Relaxed structures from a DFT study of a Ge dangling bond (backed by two Si and one Ge) near the interface of SiO2 on relaxed Si0.5Ge0.5(001)

They can include metastable forms and reference structures, such as a clean host or a free molecule. Learned potentials proposed many of the starting structures, and made any amorphous part.

A periodic cell (Ge47H3O72Si89, charge -1), relaxed in r2SCAN:
211
Lattice="11.1006 0 0 0 11.1006 0 0.0499 0.6202 30.3851" pbc="T T T"
O 10.507 5.524 0.163
O 10.934 0.374 0.342
Ge 1.985 7.586 0.298
O 5.404 9.201 0.413
O 3.55 10.987 0.445
Ge 6.654 1.165 0.539
Si 4.675 4.796 0.723
Si 0.955 1.473 0.802
Si 6.608 6.301 0.756
Si 9.944 10.253 0.831
Si 9.55 4.462 0.913
Si 5.834 8.301 1.72
Si 2.706 0.317 1.818
Si 2.782 5.795 1.787
Ge 0.186 8.51 1.821
Ge 5.624 2.94 1.921
Si 8.237 0.148 2.059
Ge 10.982 3.036 2.125
Si 8.206 5.658 2.327
Ge 4.198 7.155 3.2
Ge 4.12 1.591 3.287
Si 1.481 4.398 3.285
Ge 9.754 7.207 3.311
Si 6.971 9.736 3.308
Si 1.511 9.876 3.269
Ge 9.598 1.566 3.463
Si 6.941 4.173 3.547
Ge 5.524 11.179 4.642
Ge 0.04 0.111 4.686
Si 2.78 2.996 4.701
Ge 0.031 5.721 4.688
Ge 5.501 5.683 4.72
Si 2.852 8.53 4.673
Si 8.377 8.515 4.755
Si 8.327 2.921 4.923
Ge 6.93 1.457 6.149
Ge 1.433 1.556 6.084
Si 4.115 4.333 6.132
Si 9.741 4.355 6.143
Ge 1.458 7.123 6.075
Ge 6.992 7.073 6.094
Si 4.152 9.872 6.106
Si 9.725 9.882 6.126
Ge 5.545 2.95 7.5
Ge 0.042 2.969 7.503
Si 2.763 5.694 7.502
Si 8.345 5.684 7.51
Ge 0.041 8.518 7.502
Ge 5.582 8.519 7.479
Si 2.788 11.233 7.486
Si 8.345 11.205 7.521
Ge 4.133 1.543 8.898
Ge 9.71 1.546 8.882
Si 1.428 4.33 8.902
Si 6.986 4.308 8.887
Ge 4.151 7.105 8.867
Ge 9.699 7.102 8.892
Si 1.444 9.88 8.902
Si 6.98 9.864 8.898
Si 2.793 2.975 10.279
Si 8.359 2.954 10.271
Ge 5.557 5.681 10.258
Ge 11.097 5.666 10.283
Si 2.804 8.505 10.28
Si 8.323 8.51 10.274
Ge 0.029 11.242 10.293
Ge 5.578 11.242 10.285
Si 9.683 9.869 11.637
Ge 1.448 1.585 11.694
Ge 7.005 1.572 11.686
Si 4.149 4.332 11.662
Si 9.695 4.301 11.684
Ge 1.434 7.066 11.659
Ge 6.96 7.098 11.667
Si 4.171 9.871 11.659
Si 8.312 5.665 13.032
Ge 11.071 8.474 12.987
Si 2.844 11.254 13.031
Ge 0.031 2.996 13.113
Ge 5.6 3.04 13.055
Si 2.77 5.637 13.077
Ge 5.54 8.501 13.082
Si 8.367 11.233 13.056
Si 1.388 9.876 14.27
Ge 4.256 1.575 14.425
Ge 9.706 7.002 14.413
Si 7.025 9.839 14.418
Ge 9.703 1.568 14.472
Si 6.936 4.44 14.51
Ge 4.07 7.082 14.463
Si 1.451 4.313 14.568
Si 2.62 8.512 15.728
Si 8.318 3.026 15.804
Si 8.386 8.462 15.777
Ge 0.079 11.21 15.776
Ge 5.713 11.237 15.818
Si 2.822 2.859 15.899
Ge 0.051 5.74 15.967
Ge 5.51 5.834 15.959
Ge 3.745 10.246 16.865
Si 2.006 0.838 16.979
Si 10.189 9.409 16.97
Si 0.831 7.753 17.1
Si 7.132 1.559 17.163
Si 4.218 4.258 17.246
Ge 9.811 4.157 17.326
Si 6.947 7.315 17.264
H 10.799 3.087 17.813
O 8.358 0.927 18.093
O 7.623 6.199 18.23
O 6.37 8.462 18.308
H 3.93 9.864 18.327
Si 5.491 2.632 18.413
O 3.268 5.069 18.368
O 9.802 9.852 18.519
O 1.825 0.73 18.643
O 4.324 1.548 18.824
O 1.056 7.65 18.751
Si 8.791 5.458 19.061
Si 8.905 11.003 19.218
O 0.861 5.178 19.52
Si 2.886 1.541 19.564
O 2.218 2.994 19.625
Si 2.347 4.575 19.61
O 9.825 6.605 19.591
O 6.162 3.107 19.814
Si 0.323 6.677 19.819
Si 6.539 9.087 19.794
O 7.582 10.315 19.861
O 9.822 0.681 20.326
O 5.095 9.614 20.338
O 8.097 4.777 20.368
Si 6.66 4.214 20.864
O 5.533 5.374 20.906
O 7.046 7.95 20.852
O 2.949 4.996 21.04
O 3.16 1.021 21.055
O 3.862 7.415 21.081
O 0.658 7.113 21.332
Si 4.162 5.901 21.566
Si 4.297 8.896 21.563
Si 10.399 11.412 21.806
O 3.003 9.725 22.032
O 9.913 9.89 22.015
O 0.904 11.42 22.039
Si 2.501 11.258 22.241
O 6.819 3.479 22.28
Si 6.819 7.936 22.461
O 5.398 8.687 22.756
O 9.752 1.286 22.91
Si 0.509 6.866 22.92
O 6.836 6.429 23.022
O 4.176 5.797 23.178
O 7.984 8.685 23.239
O 10.975 5.426 23.279
Si 9.521 9.092 23.353
O 1.932 7.034 23.65
O 10.58 7.919 23.552
O 3.044 0.641 23.683
Si 6.493 3.056 23.803
O 5.099 2.262 23.91
O 7.614 2.006 24.288
Si 9.225 1.963 24.281
O 9.771 3.456 24.314
Si 3.188 6.318 24.36
Si 7.124 5.916 24.541
Si 10.085 4.995 24.566
O 9.562 10 24.646
Si 4.004 1.413 24.744
O 6.503 4.423 24.688
O 8.723 5.852 24.702
O 2.757 5.046 25.235
O 3.924 7.404 25.292
O 3.089 2.474 25.532
O 9.715 1.222 25.629
O 6.496 6.99 25.583
O 4.697 11.526 25.835
O 10.908 5.196 25.929
Si 10.109 10.782 25.91
O 0.619 10.641 26.018
Si 3.165 3.894 26.284
Si 5.161 7.575 26.326
O 5.221 9.132 26.767
O 4.615 4.16 26.938
Si 4.48 10.538 27.124
O 9.443 10.152 27.239
O 2.883 10.339 27.291
Si 1.404 10.939 27.413
O 2.155 3.878 27.514
Si 10.64 5.123 27.524
O 4.946 6.675 27.648
O 1.319 1.423 27.658
O 9.123 5.616 27.827
O 10.8 3.578 28.048
Si 5.172 5.131 28.108
O 6.732 4.729 28.231
O 0.616 6.09 28.238
Si 1.155 2.891 28.286
O 5.013 11.149 28.539
Si 10.147 9.671 28.624
O 0.588 10.209 28.596
O 10.243 8.092 28.844
Si 7.99 5.427 28.963
O 4.437 4.949 29.532
Si 0.283 7.086 29.508
O 7.427 6.807 29.644
H 7.436 2.31 29.696
O 1.559 2.836 29.839
O 9.303 10.341 29.822
O 8.6 4.463 30.132
Si 5.06 11.268 30.185

A periodic cell (Ge47H3O72Si89, charge +1), relaxed in r2SCAN:
211
Lattice="11.1006 0 0 0 11.1006 0 0.0499 0.6202 30.3851" pbc="T T T"
O 10.469 5.578 0.113
O 10.958 0.366 0.326
O 5.342 9.168 0.406
O 3.509 10.931 0.449
Ge 6.62 1.156 0.519
Si 4.717 4.774 0.683
Si 6.628 6.306 0.726
Ge 1.411 7.106 0.687
Si 0.969 1.478 0.799
Si 9.909 10.3 0.801
Si 9.541 4.463 0.907
Si 5.859 8.306 1.706
Si 2.708 0.325 1.828
Ge 5.626 2.929 1.922
Si 2.906 5.715 1.929
Si 8.22 0.181 2.045
Ge 0.048 8.617 2.009
Ge 10.984 3.044 2.106
Si 8.196 5.65 2.318
Ge 4.126 1.589 3.296
Ge 4.256 7.214 3.252
Si 6.977 9.752 3.3
Si 1.553 9.917 3.331
Si 1.438 4.375 3.35
Ge 9.699 7.153 3.42
Ge 9.595 1.582 3.458
Si 6.936 4.167 3.549
Ge 0.033 0.138 4.707
Si 2.798 2.989 4.726
Ge 5.517 5.675 4.747
Si 2.863 8.538 4.723
Ge 5.534 11.186 4.653
Ge 0.041 5.722 4.761
Si 8.35 8.546 4.793
Si 8.325 2.924 4.931
Ge 1.427 1.571 6.112
Ge 1.47 7.136 6.122
Ge 6.986 7.081 6.125
Si 4.168 9.89 6.134
Si 9.729 9.894 6.147
Ge 6.933 1.463 6.165
Si 4.119 4.338 6.156
Si 9.728 4.343 6.179
Ge 0.04 2.973 7.538
Ge 5.551 2.954 7.52
Si 2.772 5.697 7.532
Si 8.345 5.693 7.535
Ge 0.039 8.531 7.53
Ge 5.582 8.528 7.512
Si 2.793 11.249 7.505
Si 8.35 11.216 7.54
Ge 9.71 1.544 8.909
Ge 4.138 1.552 8.92
Si 1.431 4.336 8.926
Si 6.987 4.313 8.906
Ge 4.157 7.106 8.894
Ge 9.702 7.109 8.914
Si 1.447 9.895 8.92
Si 6.989 9.874 8.918
Si 2.796 2.981 10.298
Si 8.361 2.959 10.286
Ge 5.564 5.685 10.281
Ge 11.1 5.67 10.303
Si 2.807 8.515 10.293
Si 8.327 8.516 10.292
Ge 0.035 11.248 10.317
Ge 5.584 11.249 10.303
Ge 1.453 1.592 11.712
Ge 7.009 1.579 11.704
Si 4.154 4.335 11.679
Si 9.698 4.301 11.697
Ge 1.439 7.073 11.674
Ge 6.966 7.104 11.683
Si 4.176 9.876 11.672
Si 9.687 9.872 11.656
Si 8.316 5.665 13.04
Ge 11.074 8.477 13.003
Si 2.849 11.26 13.041
Ge 0.033 2.999 13.128
Ge 5.604 3.045 13.072
Si 2.776 5.642 13.089
Ge 5.542 8.503 13.093
Si 8.372 11.238 13.07
Si 1.395 9.881 14.279
Ge 4.26 1.576 14.436
Ge 9.711 6.992 14.42
Si 7.028 9.84 14.425
Ge 9.706 1.572 14.487
Si 6.942 4.446 14.525
Ge 4.078 7.084 14.476
Si 1.457 4.315 14.578
Si 2.629 8.517 15.732
Si 8.326 3.035 15.817
Si 8.385 8.453 15.772
Ge 0.082 11.21 15.782
Ge 5.714 11.236 15.822
Si 2.828 2.862 15.907
Ge 0.056 5.735 15.976
Ge 5.515 5.834 15.973
Ge 3.75 10.247 16.875
Si 2.01 0.84 16.983
Si 10.19 9.395 16.954
Si 0.84 7.752 17.095
Si 7.134 1.558 17.16
Ge 9.824 4.154 17.345
Si 4.222 4.258 17.261
Si 6.957 7.31 17.279
H 10.818 3.082 17.812
O 8.371 0.907 18.056
O 7.638 6.189 18.234
O 6.383 8.455 18.32
H 3.943 9.863 18.334
Si 5.498 2.628 18.425
O 3.273 5.073 18.374
O 9.783 9.814 18.498
O 1.826 0.735 18.642
O 1.062 7.66 18.742
O 4.324 1.552 18.833
Si 8.806 5.462 19.079
Si 8.908 10.986 19.189
O 0.873 5.198 19.542
Si 2.883 1.548 19.568
O 2.214 3 19.622
Si 2.353 4.581 19.622
O 9.834 6.614 19.602
O 6.185 3.102 19.815
Si 0.333 6.699 19.825
Si 6.55 9.091 19.804
O 7.58 10.331 19.851
O 9.857 0.653 20.272
O 5.102 9.609 20.344
O 8.114 4.777 20.384
Si 6.675 4.208 20.87
O 5.55 5.37 20.912
O 7.074 7.97 20.872
O 3.146 1.024 21.058
O 2.965 4.99 21.051
O 3.882 7.408 21.105
O 0.672 7.167 21.329
Si 4.18 5.891 21.575
Si 4.311 8.894 21.574
Si 10.4 11.379 21.758
O 3.013 9.719 22.039
O 9.894 9.864 21.985
O 0.895 11.388 22.046
Si 2.496 11.246 22.236
O 6.818 3.469 22.288
Si 6.834 7.949 22.478
O 9.71 1.255 22.832
O 5.413 8.7 22.772
Si 0.537 6.915 22.914
O 6.833 6.435 23.031
O 4.19 5.777 23.191
O 11.009 5.467 23.258
O 8 8.671 23.289
Si 9.532 9.106 23.353
O 1.961 7.067 23.647
O 10.616 7.957 23.582
O 3.035 0.639 23.681
Si 6.499 3.046 23.808
O 5.085 2.286 23.938
O 9.662 3.493 24.08
Si 9.205 1.973 24.177
O 7.596 1.96 24.286
Si 3.199 6.321 24.352
Si 10.062 4.979 24.468
Si 7.146 5.914 24.536
O 9.589 10.055 24.627
Si 3.986 1.416 24.735
O 6.552 4.411 24.702
O 8.75 5.891 24.697
O 2.725 5.062 25.236
O 3.942 7.388 25.307
O 9.812 1.321 25.535
O 3.057 2.467 25.533
O 6.522 6.966 25.609
O 4.668 11.527 25.841
O 10.864 4.986 25.87
Si 10.153 10.878 25.851
O 0.653 10.671 26.015
Si 3.135 3.895 26.259
Si 5.186 7.568 26.322
O 5.257 9.127 26.768
O 4.583 4.168 26.926
Si 4.491 10.519 27.105
O 9.463 10.319 27.214
O 2.902 10.261 27.313
Si 10.59 4.98 27.445
Si 1.44 10.901 27.413
O 2.131 3.872 27.504
O 1.386 1.371 27.735
O 4.963 6.683 27.666
O 9.101 5.524 27.804
O 10.798 3.494 28.084
Si 5.141 5.128 28.09
O 0.545 6.037 28.116
Si 1.184 2.856 28.297
O 6.687 4.684 28.276
Si 10.139 9.724 28.55
O 4.999 11.137 28.539
O 0.616 10.134 28.588
O 10.154 8.112 28.667
Si 7.969 5.379 28.947
Si 0.097 7.043 29.284
O 4.386 4.959 29.52
O 7.46 6.785 29.627
H 7.39 2.296 29.668
O 9.324 10.305 29.813
O 1.589 2.854 29.856
O 8.612 4.447 30.131
Si 5.028 11.248 30.173

A periodic cell (Ge47H3O72Si89, net moment 1 μB), relaxed in r2SCAN:
211
Lattice="11.1006 0 0 0 11.1006 0 0.0499 0.6202 30.3851" pbc="T T T"
O 10.533 5.526 0.172
Ge 1.991 7.59 0.269
O 10.948 0.365 0.36
O 5.405 9.199 0.41
O 3.553 10.986 0.442
Ge 6.655 1.161 0.522
Si 4.677 4.798 0.707
Si 6.618 6.3 0.741
Si 0.961 1.478 0.798
Si 9.945 10.251 0.823
Si 9.56 4.462 0.893
Si 5.841 8.303 1.713
Si 2.716 0.313 1.815
Si 2.786 5.8 1.792
Ge 0.187 8.491 1.826
Ge 5.625 2.937 1.918
Si 8.235 0.157 2.061
Ge 10.979 3.037 2.13
Si 8.214 5.657 2.318
Ge 4.203 7.158 3.192
Ge 4.126 1.591 3.282
Si 1.484 4.399 3.275
Ge 9.753 7.2 3.307
Si 6.979 9.734 3.3
Si 1.511 9.872 3.255
Ge 9.6 1.566 3.459
Si 6.943 4.174 3.532
Ge 5.531 11.179 4.648
Ge 0.046 0.109 4.691
Si 2.786 2.996 4.704
Ge 0.038 5.718 4.698
Ge 5.506 5.69 4.723
Si 2.857 8.53 4.677
Si 8.377 8.512 4.762
Si 8.323 2.923 4.927
Ge 6.932 1.457 6.149
Ge 1.438 1.557 6.082
Si 4.121 4.334 6.126
Si 9.74 4.354 6.141
Ge 1.464 7.126 6.074
Ge 6.993 7.073 6.097
Si 4.155 9.872 6.104
Si 9.73 9.879 6.123
Ge 0.044 2.967 7.51
Ge 5.545 2.95 7.509
Si 2.772 5.697 7.51
Si 8.347 5.685 7.519
Ge 0.043 8.517 7.513
Ge 5.583 8.518 7.489
Si 2.793 11.235 7.493
Si 8.35 11.205 7.529
Ge 4.136 1.542 8.904
Ge 9.712 1.546 8.886
Si 1.432 4.331 8.902
Si 6.987 4.309 8.889
Ge 4.153 7.106 8.873
Ge 9.702 7.101 8.897
Si 1.448 9.881 8.905
Si 6.983 9.865 8.901
Si 2.794 2.975 10.287
Si 8.36 2.954 10.279
Ge 5.561 5.682 10.27
Ge 11.102 5.665 10.292
Si 2.805 8.505 10.29
Si 8.324 8.509 10.282
Ge 0.033 11.243 10.302
Ge 5.583 11.243 10.296
Si 9.684 9.87 11.642
Ge 1.45 1.586 11.701
Ge 7.007 1.573 11.694
Si 4.15 4.333 11.667
Si 9.697 4.301 11.688
Ge 1.437 7.066 11.666
Ge 6.962 7.1 11.675
Si 4.174 9.87 11.665
Si 8.315 5.665 13.038
Ge 11.071 8.474 12.995
Si 2.847 11.256 13.038
Ge 0.031 2.996 13.121
Ge 5.601 3.04 13.064
Si 2.772 5.638 13.085
Ge 5.54 8.501 13.091
Si 8.369 11.234 13.064
Si 1.39 9.877 14.274
Ge 4.258 1.574 14.432
Ge 9.707 7.001 14.419
Si 7.027 9.84 14.424
Ge 9.704 1.569 14.48
Si 6.938 4.442 14.516
Ge 4.071 7.082 14.471
Si 1.452 4.314 14.574
Si 2.621 8.514 15.732
Si 8.32 3.029 15.81
Si 8.386 8.461 15.78
Ge 0.08 11.209 15.78
Ge 5.713 11.236 15.824
Si 2.824 2.86 15.903
Ge 0.05 5.739 15.973
Ge 5.511 5.832 15.966
Ge 3.745 10.246 16.871
Si 2.006 0.839 16.982
Si 10.188 9.408 16.974
Si 0.832 7.754 17.103
Si 7.133 1.56 17.168
Ge 9.811 4.157 17.335
Si 4.217 4.258 17.253
Si 6.946 7.316 17.27
H 10.802 3.086 17.811
O 8.363 0.925 18.085
O 7.624 6.196 18.228
O 6.368 8.463 18.307
H 3.931 9.861 18.331
Si 5.489 2.63 18.422
O 3.264 5.073 18.364
O 9.799 9.851 18.518
O 1.824 0.729 18.642
O 1.058 7.651 18.75
O 4.322 1.546 18.824
Si 8.791 5.462 19.069
Si 8.903 11.004 19.219
O 0.858 5.18 19.515
Si 2.884 1.542 19.567
O 2.217 2.995 19.615
Si 2.344 4.576 19.608
O 9.825 6.61 19.589
O 6.165 3.106 19.817
Si 0.324 6.679 19.82
Si 6.535 9.09 19.795
O 7.576 10.321 19.855
O 9.82 0.682 20.323
O 5.089 9.615 20.334
O 8.097 4.779 20.371
Si 6.658 4.216 20.867
O 5.531 5.375 20.901
O 7.045 7.954 20.851
O 2.947 4.995 21.037
O 3.153 1.024 21.056
O 3.858 7.415 21.076
O 0.662 7.116 21.33
Si 4.159 5.901 21.562
Si 4.291 8.896 21.56
Si 10.393 11.409 21.804
O 2.996 9.724 22.028
O 9.906 9.886 22.009
O 0.897 11.419 22.04
Si 2.494 11.256 22.24
O 6.816 3.482 22.284
Si 6.815 7.939 22.461
O 5.392 8.687 22.754
O 9.739 1.279 22.908
Si 0.507 6.866 22.917
O 6.833 6.431 23.02
O 4.174 5.798 23.174
O 7.978 8.688 23.243
O 10.973 5.424 23.267
Si 9.516 9.09 23.348
O 10.574 7.915 23.547
O 3.038 0.638 23.681
O 1.927 7.033 23.652
Si 6.487 3.059 23.805
O 5.089 2.27 23.911
O 7.604 2.006 24.292
Si 9.214 1.962 24.276
O 9.763 3.454 24.305
Si 3.186 6.316 24.355
Si 7.124 5.916 24.536
Si 10.08 4.992 24.551
O 9.566 9.997 24.643
Si 3.997 1.412 24.738
O 6.499 4.426 24.69
O 8.722 5.851 24.7
O 2.758 5.043 25.232
O 3.92 7.401 25.291
O 3.079 2.464 25.538
O 9.71 1.225 25.627
O 6.497 6.988 25.584
O 4.692 11.524 25.829
O 10.909 5.187 25.916
Si 10.106 10.786 25.902
O 0.617 10.649 26.021
Si 3.161 3.889 26.277
Si 5.16 7.574 26.319
O 5.219 9.129 26.767
O 4.611 4.152 26.937
Si 4.477 10.535 27.111
O 9.44 10.155 27.235
O 2.882 10.338 27.299
Si 1.402 10.938 27.413
O 2.155 3.88 27.513
Si 10.639 5.12 27.506
O 4.946 6.674 27.646
O 1.317 1.418 27.68
O 9.123 5.618 27.816
O 10.798 3.581 28.05
Si 5.167 5.13 28.095
O 6.726 4.725 28.235
O 0.61 6.094 28.225
Si 1.153 2.895 28.282
O 5.014 11.146 28.532
Si 10.143 9.671 28.613
O 0.588 10.197 28.596
Si 7.99 5.428 28.946
O 10.226 8.092 28.852
O 4.433 4.951 29.527
Si 0.276 7.087 29.488
O 7.434 6.809 29.636
H 7.442 2.321 29.691
O 1.552 2.85 29.842
O 9.305 10.344 29.82
O 8.606 4.469 30.121
Si 5.059 11.262 30.168

A periodic cell (Ge47H3O72Si89, net moment 1 μB), relaxed in r2SCAN:
211
Lattice="11.1006 0 0 0 11.1006 0 0.0499 0.6202 30.3851" pbc="T T T"
O 10.434 5.534 0.107
O 10.947 0.374 0.327
O 5.354 9.174 0.412
O 3.517 10.948 0.449
Ge 6.629 1.154 0.53
Ge 1.694 7.347 0.492
Si 4.701 4.785 0.702
Si 6.62 6.301 0.739
Si 0.962 1.478 0.8
Si 9.926 10.284 0.814
Si 9.524 4.448 0.904
Si 5.85 8.3 1.713
Si 2.702 0.322 1.827
Ge 5.623 2.932 1.922
Si 2.862 5.752 1.876
Ge 0.108 8.575 1.927
Si 8.228 0.167 2.052
Ge 10.979 3.043 2.109
Si 8.197 5.649 2.324
Ge 4.239 7.185 3.237
Ge 4.121 1.589 3.293
Si 1.457 4.388 3.313
Si 6.976 9.744 3.302
Si 1.53 9.901 3.308
Ge 9.726 7.177 3.359
Ge 9.598 1.576 3.46
Si 6.935 4.168 3.551
Ge 5.53 11.182 4.646
Ge 0.035 0.128 4.702
Si 2.786 2.993 4.713
Ge 0.035 5.722 4.722
Ge 5.511 5.678 4.742
Si 2.859 8.535 4.701
Si 8.365 8.528 4.771
Si 8.326 2.922 4.927
Ge 1.43 1.566 6.1
Si 4.114 4.334 6.146
Ge 1.464 7.13 6.098
Ge 6.992 7.078 6.112
Si 4.161 9.882 6.121
Si 9.726 9.887 6.136
Ge 6.932 1.459 6.156
Si 9.735 4.35 6.16
Ge 0.039 2.973 7.522
Ge 5.547 2.951 7.51
Si 2.766 5.696 7.518
Si 8.347 5.689 7.524
Ge 0.04 8.525 7.516
Ge 5.582 8.524 7.496
Si 2.79 11.242 7.496
Si 8.347 11.21 7.53
Ge 4.135 1.547 8.91
Ge 9.709 1.545 8.895
Si 1.428 4.334 8.915
Si 6.986 4.31 8.896
Ge 4.153 7.106 8.88
Ge 9.702 7.106 8.904
Si 1.445 9.887 8.91
Si 6.984 9.868 8.909
Si 2.794 2.978 10.289
Si 8.359 2.956 10.278
Ge 5.56 5.683 10.269
Ge 11.099 5.669 10.295
Si 2.804 8.509 10.287
Si 8.325 8.513 10.283
Ge 0.031 11.245 10.305
Ge 5.581 11.245 10.295
Si 9.685 9.87 11.647
Ge 1.45 1.588 11.703
Ge 7.006 1.575 11.696
Si 4.151 4.334 11.671
Si 9.696 4.301 11.69
Ge 1.436 7.07 11.668
Ge 6.963 7.1 11.675
Si 4.173 9.873 11.666
Si 8.313 5.665 13.036
Ge 11.071 8.476 12.996
Si 2.845 11.257 13.036
Ge 0.031 2.997 13.12
Ge 5.601 3.042 13.064
Si 2.773 5.64 13.084
Ge 5.54 8.501 13.087
Si 8.369 11.235 13.063
Si 1.391 9.878 14.274
Ge 4.257 1.575 14.43
Ge 9.707 6.997 14.416
Si 7.025 9.839 14.421
Ge 9.704 1.57 14.48
Si 6.938 4.443 14.518
Ge 4.074 7.083 14.47
Si 1.453 4.314 14.573
Si 2.624 8.514 15.73
Si 8.321 3.03 15.81
Si 8.384 8.456 15.774
Ge 0.079 11.21 15.779
Ge 5.711 11.236 15.819
Si 2.824 2.86 15.904
Ge 0.052 5.736 15.971
Ge 5.511 5.833 15.967
Ge 3.746 10.247 16.871
Si 2.006 0.839 16.982
Si 10.188 9.4 16.96
Si 0.834 7.752 17.096
Si 7.131 1.558 17.16
Ge 9.815 4.155 17.335
Si 4.218 4.257 17.254
Si 6.95 7.312 17.272
H 10.806 3.085 17.815
O 8.363 0.915 18.072
O 7.627 6.193 18.233
O 6.374 8.457 18.315
H 3.935 9.864 18.331
Si 5.492 2.629 18.419
O 3.269 5.07 18.372
O 9.791 9.831 18.507
O 1.823 0.733 18.644
O 1.057 7.654 18.745
O 4.322 1.55 18.83
Si 8.796 5.459 19.07
Si 8.905 10.993 19.201
O 0.865 5.188 19.532
Si 2.882 1.544 19.567
O 2.213 2.997 19.627
Si 2.348 4.577 19.617
O 9.827 6.61 19.596
O 6.173 3.104 19.814
Si 0.326 6.689 19.821
Si 6.544 9.089 19.799
O 7.58 10.323 19.855
O 9.84 0.665 20.295
O 5.098 9.612 20.342
O 8.105 4.776 20.377
Si 6.666 4.21 20.867
O 5.54 5.371 20.91
O 7.059 7.96 20.863
O 2.955 4.994 21.046
O 3.15 1.021 21.057
O 3.872 7.411 21.093
O 0.663 7.143 21.329
Si 4.17 5.896 21.571
Si 4.303 8.895 21.569
Si 10.397 11.392 21.778
O 3.007 9.721 22.036
O 9.899 9.875 21.996
O 0.897 11.4 22.043
Si 2.496 11.25 22.239
O 6.817 3.473 22.284
Si 6.825 7.942 22.471
O 5.404 8.693 22.766
O 9.725 1.268 22.865
Si 0.522 6.894 22.916
O 6.833 6.431 23.027
O 4.181 5.787 23.185
O 10.993 5.45 23.269
O 7.99 8.678 23.267
Si 9.524 9.1 23.352
O 1.946 7.057 23.645
O 10.597 7.941 23.567
O 3.037 0.638 23.682
Si 6.494 3.049 23.805
O 5.088 2.276 23.925
Si 9.21 1.967 24.222
O 9.704 3.477 24.181
O 7.599 1.975 24.285
Si 3.191 6.323 24.354
Si 10.07 4.987 24.513
Si 7.135 5.915 24.538
O 9.576 10.032 24.634
Si 3.989 1.417 24.74
O 6.532 4.415 24.695
O 8.736 5.877 24.7
O 2.731 5.06 25.233
O 3.931 7.399 25.298
O 3.065 2.475 25.527
O 9.768 1.277 25.577
O 6.506 6.976 25.596
O 4.675 11.532 25.843
O 10.881 5.076 25.9
Si 10.131 10.835 25.877
O 0.636 10.657 26.017
Si 3.14 3.898 26.267
Si 5.172 7.573 26.322
O 5.241 9.132 26.764
O 4.589 4.17 26.927
Si 4.483 10.528 27.115
O 9.452 10.245 27.225
O 2.891 10.289 27.303
Si 1.423 10.915 27.414
O 2.136 3.876 27.506
Si 10.609 5.038 27.485
O 1.362 1.392 27.699
O 4.949 6.684 27.657
O 9.104 5.549 27.818
O 10.798 3.524 28.074
Si 5.147 5.133 28.096
O 6.698 4.703 28.247
O 0.57 6.06 28.173
Si 1.172 2.869 28.294
O 4.999 11.139 28.543
Si 10.14 9.701 28.584
O 0.604 10.167 28.593
O 10.191 8.104 28.747
Si 7.97 5.388 28.956
Si 0.16 7.05 29.392
O 4.404 4.96 29.526
O 7.442 6.788 29.633
H 7.396 2.289 29.675
O 1.583 2.844 29.849
O 9.313 10.325 29.817
O 8.573 4.432 30.138
Si 5.034 11.252 30.184
